Relaxed structures: R-3m LaCuO2(01-12) on F-43m AlAs(100)

4 cells of LaCuO2(01-12) on 6 of AlAs(100), with [2-1-10] along [01-1]; the film is strained by +4.6% and −0.7% in the plane and −1.5% along its normal. The learned potential PET-MAD placed the film on the substrate, for up to three pairs of terminations. DFT then relaxed up to 6 Å on each side of the interface, with the rest of the substrate held and the rest of the film rigid, and the same atoms of each slab alone.

The interface (42 Al, 42 As, 24 Cu, 24 La and 48 O atoms), relaxed in r2SCAN+rVV10:
180
Lattice="0 8.0146 0 -12.0219 -4.0073 0 0 0 50.4" pbc="T T F"
As -6.01 -0.279 7.398
As -10.018 0.286 7.4
As -2.003 0.286 7.4
As -10.017 3.728 7.398
As -2.002 3.728 7.398
As -6.011 4.293 7.4
Al -10.015 -2.001 7.577
Al -6.008 2.007 7.577
Al -2.001 6.014 7.577
Al -8.013 -0.002 8.87
Al -4.008 -0.003 8.87
Al -12.02 4.005 8.87
Al -8.015 4.005 8.87
Al -4.006 4.005 8.87
Al 0 4.005 8.87
As -12.007 -2.007 10.32
As -8.03 -2.006 10.32
As -8 2 10.32
As -4.022 2.002 10.32
As -3.993 6.007 10.32
As -0.015 6.009 10.32
Al -10.018 -2.004 11.733
Al -6.011 -2.004 11.733
Al -10.018 2.004 11.733
Al -6.011 2.004 11.733
Al -2.004 2.004 11.733
Al -2.004 6.011 11.733
As -10.018 0 13.149
As -6.011 0 13.149
As -2.004 0 13.149
As -10.018 4.007 13.149
As -6.011 4.007 13.149
As -2.004 4.007 13.149
Al -8.015 0 14.566
Al -4.007 0 14.566
Al 0 0 14.566
Al -8.015 4.007 14.566
Al -4.007 4.007 14.566
Al 0 4.007 14.566
As -8.015 -2.004 15.983
As -8.015 2.004 15.983
As -4.007 2.004 15.983
As 0 2.004 15.983
As -4.007 6.011 15.983
As 0 6.011 15.983
Al -10.018 -2.004 17.4
Al -6.011 -2.004 17.4
Al -10.018 2.004 17.4
Al -6.011 2.004 17.4
Al -2.004 2.004 17.4
Al -2.004 6.011 17.4
As -10.018 0 18.816
As -6.011 0 18.816
As -2.004 0 18.816
As -10.018 4.007 18.816
As -6.011 4.007 18.816
As -2.004 4.007 18.816
Al -12.019 -3.906 20.202
Al -12.019 0.018 20.173
Al -4.026 -0.019 20.223
Al -4.016 4.01 20.237
Al -8.004 -0.027 20.273
Al -8.004 3.953 20.313
As -11.94 2.05 21.485
As -4.084 1.982 21.631
As -0.037 2.103 21.64
As -8 -2.02 21.734
As -4.067 6.008 21.654
As -7.941 1.911 21.795
Al -1.887 6.247 22.83
Al -10.078 2.039 23.047
Al -2.094 2.045 23.004
Al -10.071 -1.957 23.074
Al -6.03 5.827 23.246
Al -5.885 1.708 23.297
As -2.499 4.294 24.3
As -1.603 0.136 24.422
As -10.282 4.057 24.422
As -10.135 0.075 24.576
As -5.895 3.76 24.721
As -5.779 -0.335 24.841
Al -3.413 6.781 25.081
Al -8.178 3.409 25.276
Al -0.391 4.342 25.31
O -8.704 2.717 26.831
O -2.925 6.409 26.774
Cu -1.111 6.227 27.234
O -8.844 -1.676 27.432
O -2.851 2.481 27.353
La -10.342 -3.397 27.491
La -4.162 4.379 27.482
La -9.761 0.446 27.65
La -4.123 0.546 27.6
Cu -1.115 2.785 27.561
Cu -7.12 2.555 27.676
Cu -7.095 -1.623 27.758
O -11.517 2.343 28.044
O -11.443 -1.295 28.13
O -5.354 -1.558 28.204
O -5.459 2.405 28.258
O -10.084 4.439 29.849
O -3.997 0.448 29.946
O -4.014 4.456 29.901
O -9.997 0.53 30.013
La -5.351 -1.567 30.547
La -11.409 2.469 30.514
Cu -8.385 4.435 30.496
Cu -2.336 4.45 30.532
La -11.312 -1.503 30.582
Cu -8.315 0.516 30.633
Cu -2.323 0.479 30.577
La -5.315 2.477 30.609
O -6.632 0.47 31.215
O -0.637 0.505 31.176
O -6.717 4.452 31.189
O -0.658 4.456 31.176
O -11.252 -1.526 32.984
O -5.241 -1.526 32.984
O -11.252 2.481 32.984
O -5.241 2.481 32.984
Cu -9.561 -1.544 33.608
La -6.552 0.46 33.611
La -0.541 0.46 33.611
Cu -9.561 2.463 33.608
Cu -3.55 2.463 33.608
La -6.552 4.468 33.611
La -0.541 4.468 33.611
Cu -3.55 6.47 33.608
O -7.872 -1.559 34.236
O -7.872 2.448 34.236
O -1.861 2.448 34.236
O -1.861 6.456 34.236
O -6.445 0.478 36.027
O -0.434 0.477 36.027
O -6.445 4.485 36.027
O -0.434 4.485 36.027
Cu -10.765 -3.548 36.65
La -7.756 -1.543 36.653
Cu -10.765 0.459 36.65
Cu -4.754 0.459 36.65
La -7.756 2.464 36.653
La -1.745 2.464 36.653
Cu -4.754 4.466 36.65
La -1.745 6.471 36.653
O -9.076 0.445 37.279
O -3.065 0.445 37.279
O -9.076 4.452 37.279
O -3.065 4.452 37.279
O -7.7 -1.551 39.06
O -7.7 2.456 39.06
O -1.69 2.456 39.06
O -1.69 6.463 39.06
Cu -6.016 -1.547 39.688
La -8.991 0.453 39.697
La -2.98 0.453 39.697
Cu -6.016 2.46 39.688
Cu -0.006 2.46 39.688
La -8.991 4.461 39.697
La -2.98 4.461 39.697
Cu -0.006 6.467 39.688
O -10.341 -1.549 40.327
O -10.341 2.458 40.327
O -4.33 2.458 40.327
O -4.33 6.465 40.327
O -8.918 0.455 42.071
O -2.907 0.455 42.071
O -8.918 4.462 42.071
O -2.907 4.462 42.071
Cu -7.185 0.457 42.544
Cu -1.174 0.457 42.544
Cu -7.185 4.464 42.544
Cu -1.174 4.464 42.544
La -10.356 -1.55 42.646
La -10.356 2.457 42.646
La -4.345 2.457 42.646
La -4.345 6.464 42.646
O -11.498 -3.558 43.082
O -11.498 0.449 43.082
O -5.487 0.449 43.082
O -5.487 4.456 43.082

The slab of F-43m AlAs(100) alone (42 Al and 42 As atoms), relaxed in r2SCAN+rVV10:
84
Lattice="0 8.0146 0 -12.0219 -4.0073 0 0 0 30.24" pbc="T T F"
As -6.01 -0.279 6.537
As -10.018 0.286 6.539
As -2.003 0.286 6.539
As -10.017 3.728 6.537
As -2.002 3.728 6.537
As -6.011 4.293 6.539
Al -10.015 -2.001 6.715
Al -6.008 2.007 6.715
Al -2.001 6.014 6.715
Al -8.013 -0.002 8.009
Al -4.008 -0.003 8.009
Al -12.02 4.005 8.009
Al -8.015 4.005 8.009
Al -4.006 4.005 8.009
Al 0 4.005 8.009
As -12.007 -2.007 9.459
As -8.03 -2.006 9.458
As -8 2 9.459
As -4.022 2.002 9.458
As -3.993 6.007 9.459
As -0.015 6.009 9.458
Al -10.018 -2.004 10.871
Al -6.011 -2.004 10.871
Al -10.018 2.004 10.871
Al -6.011 2.004 10.871
Al -2.004 2.004 10.871
Al -2.004 6.011 10.871
As -10.018 0 12.288
As -6.011 0 12.288
As -2.004 0 12.288
As -10.018 4.007 12.288
As -6.011 4.007 12.288
As -2.004 4.007 12.288
Al -8.015 0 13.705
Al -4.007 0 13.705
Al 0 0 13.705
Al -8.015 4.007 13.705
Al -4.007 4.007 13.705
Al 0 4.007 13.705
As -8.015 -2.004 15.122
As -8.015 2.004 15.122
As -4.007 2.004 15.122
As 0 2.004 15.122
As -4.007 6.011 15.122
As 0 6.011 15.122
Al -10.018 -2.004 16.538
Al -6.011 -2.004 16.538
Al -10.018 2.004 16.538
Al -6.011 2.004 16.538
Al -2.004 2.004 16.538
Al -2.004 6.011 16.538
As -10.018 0 17.955
As -6.011 0 17.955
As -2.004 0 17.955
As -10.018 4.007 17.955
As -6.011 4.007 17.955
As -2.004 4.007 17.955
Al -8.015 0.001 19.377
Al -4.007 0.001 19.363
Al 0 0.001 19.377
Al -8.015 4.009 19.363
Al -4.007 4.009 19.377
Al 0 4.009 19.362
As -8.015 -2.013 20.786
As -8.016 2.016 20.786
As -4.007 1.994 20.786
As 0 2.016 20.785
As -4.008 6.024 20.787
As 0 6.001 20.785
Al -10.02 -2.001 22.232
Al -6.012 -2.001 22.234
Al -10.02 2.006 22.233
Al -6.012 2.006 22.233
Al -2.003 2.006 22.234
Al -2.003 6.014 22.233
Al -4.007 0.002 23.637
Al -8.014 4.009 23.638
Al 0 4.009 23.647
As -9.734 0.002 23.73
As -6.294 0.003 23.732
As -1.719 0.003 23.732
As -10.302 4.01 23.73
As -5.727 4.01 23.73
As -2.288 4.01 23.731

The strained slab of R-3m LaCuO2(01-12) alone (24 Cu, 24 La and 48 O atoms), relaxed in r2SCAN+rVV10:
96
Lattice="0 8.0146 0 -12.0219 -4.0073 0 0 0 30.24" pbc="T T F"
O -8.959 -1.521 7.127
O -8.958 2.486 7.128
O -2.947 2.487 7.127
O -2.947 6.493 7.128
La -10.101 0.484 7.603
La -4.09 0.485 7.603
La -10.1 4.491 7.603
La -4.09 4.492 7.603
Cu -7.265 -1.519 7.671
Cu -7.265 2.486 7.671
Cu -1.254 2.489 7.671
Cu -1.254 6.494 7.671
O -11.552 -1.519 8.153
O -5.541 -1.518 8.152
O -11.551 2.488 8.152
O -5.541 2.486 8.153
O -10.115 0.484 9.921
O -4.104 0.484 9.921
O -10.115 4.491 9.921
O -4.104 4.491 9.92
La -11.475 -1.52 10.546
La -5.465 -1.519 10.546
Cu -8.432 0.485 10.55
La -11.475 2.488 10.546
La -5.464 2.488 10.546
Cu -2.421 4.492 10.549
Cu -2.421 0.485 10.55
Cu -8.432 4.492 10.55
O -6.758 0.485 11.18
O -0.746 0.485 11.18
O -6.758 4.492 11.18
O -0.747 4.492 11.18
O -11.377 -1.511 12.973
O -5.367 -1.511 12.973
O -11.377 2.497 12.973
O -5.367 2.497 12.973
Cu -9.686 -1.529 13.596
La -6.678 0.476 13.599
La -0.667 0.476 13.599
Cu -9.686 2.478 13.596
Cu -3.675 2.478 13.596
La -6.678 4.483 13.599
La -0.667 4.483 13.599
Cu -3.675 6.486 13.596
O -7.997 -1.543 14.225
O -7.997 2.464 14.225
O -1.986 2.464 14.225
O -1.986 6.471 14.225
O -6.571 0.493 16.016
O -0.56 0.493 16.016
O -6.571 4.5 16.016
O -0.56 4.5 16.016
Cu -10.89 -3.533 16.639
La -7.882 -1.528 16.642
Cu -10.89 0.475 16.639
Cu -4.879 0.475 16.639
La -7.882 2.48 16.642
La -1.871 2.48 16.642
Cu -4.879 4.482 16.639
La -1.871 6.487 16.642
O -9.201 0.46 17.268
O -3.19 0.46 17.268
O -9.201 4.467 17.268
O -3.19 4.467 17.268
O -7.826 -1.536 19.049
O -7.826 2.472 19.049
O -1.815 2.472 19.049
O -1.815 6.479 19.049
Cu -6.142 -1.532 19.676
La -9.117 0.469 19.686
La -3.106 0.469 19.686
Cu -6.142 2.476 19.676
Cu -0.131 2.476 19.676
La -9.117 4.476 19.686
La -3.106 4.476 19.686
Cu -0.131 6.483 19.676
O -10.467 -1.534 20.315
O -10.467 2.474 20.315
O -4.456 2.474 20.315
O -4.456 6.481 20.315
O -9.044 0.47 22.06
O -3.033 0.47 22.06
O -9.044 4.478 22.06
O -3.033 4.478 22.06
Cu -7.311 0.472 22.533
Cu -1.3 0.472 22.533
Cu -7.311 4.48 22.533
Cu -1.3 4.48 22.533
La -10.481 -1.535 22.635
La -10.481 2.472 22.635
La -4.47 2.472 22.635
La -4.47 6.48 22.635
O -11.624 -3.543 23.071
O -11.624 0.464 23.071
O -5.613 0.464 23.071
O -5.613 4.472 23.071

The interface (42 Al, 42 As, 24 Cu, 24 La and 48 O atoms), relaxed in r2SCAN+rVV10:
180
Lattice="0 8.0146 0 -12.0219 -4.0073 0 0 0 51.84" pbc="T T F"
As -6.008 -0.023 6.723
As -10.015 3.984 6.723
As -2.001 3.984 6.723
Al -7.49 -0.001 8.516
Al -4.533 0.002 8.52
Al -11.498 4.006 8.516
Al -8.54 4.009 8.52
Al -3.483 4.006 8.516
Al -0.526 4.009 8.52
As -12.018 -2.002 9.832
As -8.015 -2.003 9.835
As -8.011 2.005 9.832
As -4.007 2.004 9.835
As -4.003 6.012 9.832
As 0 6.012 9.835
Al -10.018 -1.98 11.263
Al -10.017 1.98 11.261
Al -6.011 2.028 11.263
Al -2.003 1.98 11.261
Al -6.01 5.987 11.261
Al -2.004 6.035 11.263
As -10.018 0 12.673
As -6.011 0 12.673
As -2.004 0 12.673
As -10.018 4.007 12.673
As -6.011 4.007 12.673
As -2.004 4.007 12.673
Al -8.015 0 14.089
Al -4.007 0 14.089
Al 0 0 14.089
Al -8.015 4.007 14.089
Al -4.007 4.007 14.089
Al 0 4.007 14.089
As -8.015 -2.004 15.506
As -8.015 2.004 15.506
As -4.007 2.004 15.506
As 0 2.004 15.506
As -4.007 6.011 15.506
As 0 6.011 15.506
Al -10.018 -2.004 16.923
Al -6.011 -2.004 16.923
Al -10.018 2.004 16.923
Al -6.011 2.004 16.923
Al -2.004 2.004 16.923
Al -2.004 6.011 16.923
As -10.018 0 18.34
As -6.011 0 18.34
As -2.004 0 18.34
As -10.018 4.007 18.34
As -6.011 4.007 18.34
As -2.004 4.007 18.34
Al -8.015 0 19.757
Al -4.007 0 19.757
Al 0 0 19.757
Al -8.015 4.007 19.757
Al -4.007 4.007 19.757
Al 0 4.007 19.757
As -8.063 -2.003 21.154
As -12.019 2.004 21.2
As -8.066 2.004 21.16
As -3.949 2.004 21.15
As -0.012 2.004 21.242
As -3.967 6.011 21.169
Al -5.995 2.003 22.449
Al -6.029 -2.003 22.485
Al -1.981 6.011 22.646
Al -10.004 -2.003 22.669
Al -10.04 2.003 22.656
Al -2.032 2.003 22.696
As -6.008 0.018 23.841
As -6.008 3.99 23.838
As -9.996 0.009 24.133
As -9.996 3.999 24.13
As -2.016 4.038 24.15
As -2.017 -0.032 24.151
Al -4.152 -0.502 25.31
Al -7.875 0.507 25.315
Al -7.875 3.505 25.313
Al -4.152 4.505 25.307
Al -12.011 -3.424 25.435
Al -12.011 -0.586 25.435
As -5.051 6.008 26.877
As -7.413 2.008 27.046
As -0.171 2.002 27.308
O -2.297 0.011 29.148
O -2.297 3.985 29.15
O -8.31 -0.081 29.312
O -8.31 4.074 29.318
La -9.555 -2.01 29.594
Cu -0.591 0.031 29.631
La -3.49 1.997 29.593
Cu -0.591 3.962 29.631
La -3.4 6.005 29.634
Cu -6.594 -0.053 29.739
La -9.443 1.996 29.653
Cu -6.594 4.046 29.741
O -4.873 -0.007 30.208
O -10.926 0.054 30.211
O -10.926 3.938 30.211
O -4.872 4.001 30.208
O -3.437 1.996 31.926
O -9.485 -2.011 31.96
O -9.44 1.996 31.992
O -3.445 6.005 32.009
Cu -7.795 -2.011 32.59
La -10.796 -0.008 32.599
La -4.792 -0.012 32.593
Cu -7.76 1.997 32.622
Cu -1.762 1.996 32.581
La -10.795 4 32.598
La -4.79 4.004 32.594
Cu -1.767 6.005 32.644
O -6.117 -2.012 33.233
O -6.081 1.997 33.242
O -0.096 1.995 33.239
O -0.081 6.004 33.244
O -10.674 0.001 35.027
O -4.663 0.001 35.027
O -10.674 4.009 35.027
O -4.663 4.009 35.027
La -11.985 -2.019 35.653
Cu -8.983 -0.017 35.65
Cu -2.972 -0.017 35.65
La -11.985 1.988 35.653
La -5.974 1.988 35.653
Cu -8.983 3.99 35.65
Cu -2.972 3.99 35.65
La -5.974 5.995 35.653
O -7.294 -0.031 36.279
O -1.283 -0.031 36.279
O -7.294 3.976 36.279
O -1.283 3.976 36.279
O -11.878 -2.002 38.069
O -11.878 2.005 38.069
O -5.867 2.005 38.069
O -5.867 6.012 38.069
Cu -10.187 -2.021 38.693
La -7.178 -0.016 38.696
La -1.167 -0.016 38.696
Cu -10.187 1.987 38.693
Cu -4.176 1.987 38.693
La -7.178 3.992 38.696
La -1.167 3.992 38.696
Cu -4.176 5.994 38.693
O -8.498 -2.035 39.322
O -8.498 1.972 39.322
O -2.487 1.972 39.322
O -2.487 5.979 39.322
O -7.122 -0.024 41.103
O -1.112 -0.024 41.103
O -7.122 3.984 41.103
O -1.112 3.984 41.103
La -8.413 -2.026 41.74
Cu -11.449 -0.02 41.73
Cu -5.439 -0.02 41.73
La -8.413 1.981 41.74
La -2.402 1.981 41.74
Cu -11.449 3.988 41.73
Cu -5.439 3.988 41.73
La -2.402 5.988 41.74
O -9.763 -0.022 42.369
O -3.752 -0.022 42.369
O -9.763 3.986 42.369
O -3.752 3.986 42.369
O -8.34 -2.025 44.114
O -8.34 1.982 44.114
O -2.329 1.982 44.114
O -2.329 5.99 44.114
Cu -6.607 -2.023 44.587
Cu -6.607 1.984 44.587
Cu -0.597 1.984 44.587
Cu -0.597 5.992 44.587
La -9.778 -0.023 44.688
La -3.767 -0.023 44.688
La -9.778 3.985 44.688
La -3.767 3.985 44.688
O -10.92 -2.031 45.125
O -10.92 1.976 45.125
O -4.909 1.976 45.125
O -4.909 5.984 45.125
